Relaxed structures from a DFT study of Ni on Si's site paired with one Si vacancy in Ni2Si (Pnma)

They can include metastable forms and reference structures, such as a clean host or a free molecule. Learned potentials proposed many of the starting structures, and made any amorphous part.

A periodic cell (Ni97Si46), relaxed in r2SCAN:
143
Lattice="9.8632 0 7.0088 9.8632 0 -7.0088 0 11.0927 -7.0088" pbc="T T T"
Ni 10.084 10.176 -12.582
Ni 9.029 8.331 -10.933
Ni 10.705 6.467 -10.104
Ni 5.772 10.167 -10.089
Ni 10.711 10.175 -10.097
Si 8.442 6.466 -9.711
Si 8.435 10.186 -9.71
Si 13.328 10.158 -9.717
Ni 7.191 8.319 -9.081
Ni 12.113 8.303 -9.072
Ni 4.731 8.293 -8.47
Ni 9.649 4.589 -8.434
Ni 9.646 8.328 -8.446
Ni 14.583 8.318 -8.45
Si 11.021 2.762 -7.831
Si 5.983 6.461 -7.826
Si 10.893 6.456 -7.826
Si 5.874 10.197 -7.762
Si 10.893 10.174 -7.81
Si 15.834 10.174 -7.813
Ni 3.319 10.135 -7.468
Ni 8.203 2.768 -7.43
Ni 8.247 6.465 -7.428
Ni 13.159 6.477 -7.439
Ni 8.19 10.17 -7.432
Ni 13.163 10.168 -7.43
Ni 18.099 10.179 -7.429
Ni 6.557 4.619 -6.585
Ni 11.502 4.623 -6.587
Ni 6.58 8.306 -6.611
Ni 11.482 8.315 -6.596
Ni 16.442 8.324 -6.594
Si 8.839 0.933 -6.203
Si 8.823 4.609 -6.202
Si 13.771 4.617 -6.249
Si 3.886 8.311 -6.22
Si 8.822 8.326 -6.203
Si 13.757 8.319 -6.21
Ni 10.088 2.774 -5.591
Ni 5.145 6.474 -5.591
Ni 10.073 6.468 -5.57
Ni 15.013 6.468 -5.588
Ni 10.068 10.16 -5.566
Ni 15.01 10.167 -5.58
Ni 5.178 10.064 -5.514
Ni 12.564 2.804 -5.019
Ni 2.68 6.472 -4.963
Ni 12.545 6.484 -4.951
Ni 2.692 10.132 -4.986
Ni 12.539 10.156 -4.963
Ni 7.603 2.765 -4.931
Ni 7.603 6.437 -4.937
Ni 17.484 6.472 -4.939
Ni 7.616 10.224 -4.91
Ni 17.472 10.208 -4.934
Si 11.378 0.93 -4.321
Si 6.287 0.953 -4.285
Si 6.293 4.591 -4.297
Si 11.318 4.612 -4.306
Si 16.229 4.61 -4.319
Si 1.439 8.325 -4.311
Si 6.372 8.325 -4.319
Si 11.282 8.319 -4.314
Si 16.234 8.33 -4.314
Ni 9.082 0.934 -3.93
Ni 13.832 0.926 -3.894
Ni 4.034 4.566 -3.905
Ni 9.047 4.607 -3.926
Ni 13.943 4.633 -3.934
Ni 4.089 8.299 -3.92
Ni 9.011 8.317 -3.925
Ni 13.966 8.33 -3.93
Ni 10.71 2.767 -3.085
Ni 15.595 2.77 -3.067
Ni 5.767 6.471 -3.097
Ni 10.701 6.47 -3.09
Ni 15.643 6.468 -3.099
Ni 5.738 10.171 -3.072
Ni 10.715 10.17 -3.092
Ni 5.677 2.78 -3.041
Si 8.427 2.765 -2.701
Si 13.316 2.785 -2.72
Si 18.323 2.764 -2.7
Si 3.493 6.44 -2.72
Si 8.432 6.462 -2.705
Si 13.37 6.473 -2.708
Si 8.451 10.186 -2.701
Si 13.353 10.2 -2.73
Ni 7.172 0.931 -2.069
Ni 17.041 0.926 -2.106
Ni 7.181 4.618 -2.083
Ni 12.107 4.631 -2.055
Ni 17.051 4.616 -2.072
Ni 7.188 8.324 -2.073
Ni 12.121 8.323 -2.078
Ni 2.262 0.943 -2.016
Ni 12.092 0.925 -2.02
Ni 2.257 4.621 -2.024
Ni 4.712 0.888 -1.567
Ni 4.734 4.694 -1.483
Ni 9.624 0.931 -1.422
Ni 14.576 0.917 -1.442
Ni 9.638 4.602 -1.436
Ni 14.58 4.63 -1.443
Ni 9.656 8.341 -1.445
Si 5.822 2.752 -0.775
Si 10.902 2.769 -0.791
Si 15.809 2.767 -0.798
Si 5.994 6.483 -0.815
Si 10.881 6.468 -0.806
Si 10.934 10.203 -0.811
Ni 3.397 2.817 -0.541
Ni 8.16 2.777 -0.428
Ni 13.178 2.778 -0.432
Ni 8.258 6.472 -0.42
Ni 13.153 6.463 -0.427
Ni 1.681 0.93 0.428
Ni 6.564 0.934 0.422
Ni 11.464 0.921 0.445
Ni 16.427 0.924 0.427
Ni 6.582 4.636 0.399
Ni 11.47 4.625 0.431
Ni 11.48 8.322 0.407
Ni 4.084 0.932 0.738
Si 8.812 0.931 0.809
Si 13.747 0.928 0.808
Si 8.827 4.607 0.808
Si 13.75 4.618 0.821
Si 8.841 8.329 0.804
Ni 10.077 6.474 1.448
Ni 10.072 2.775 1.452
Ni 15.009 2.771 1.455
Ni 5.19 2.874 1.499
Ni 12.538 2.781 1.993
Ni 7.627 2.727 2.108
Si 6.184 0.927 2.642
Si 11.375 4.593 2.749
Si 11.401 0.957 2.76
Ni 9.119 0.924 3.08
Ni 13.891 0.98 3.081
Ni 9.062 4.622 3.082
Ni 10.709 2.78 3.941
Ni 9.651 0.948 5.583
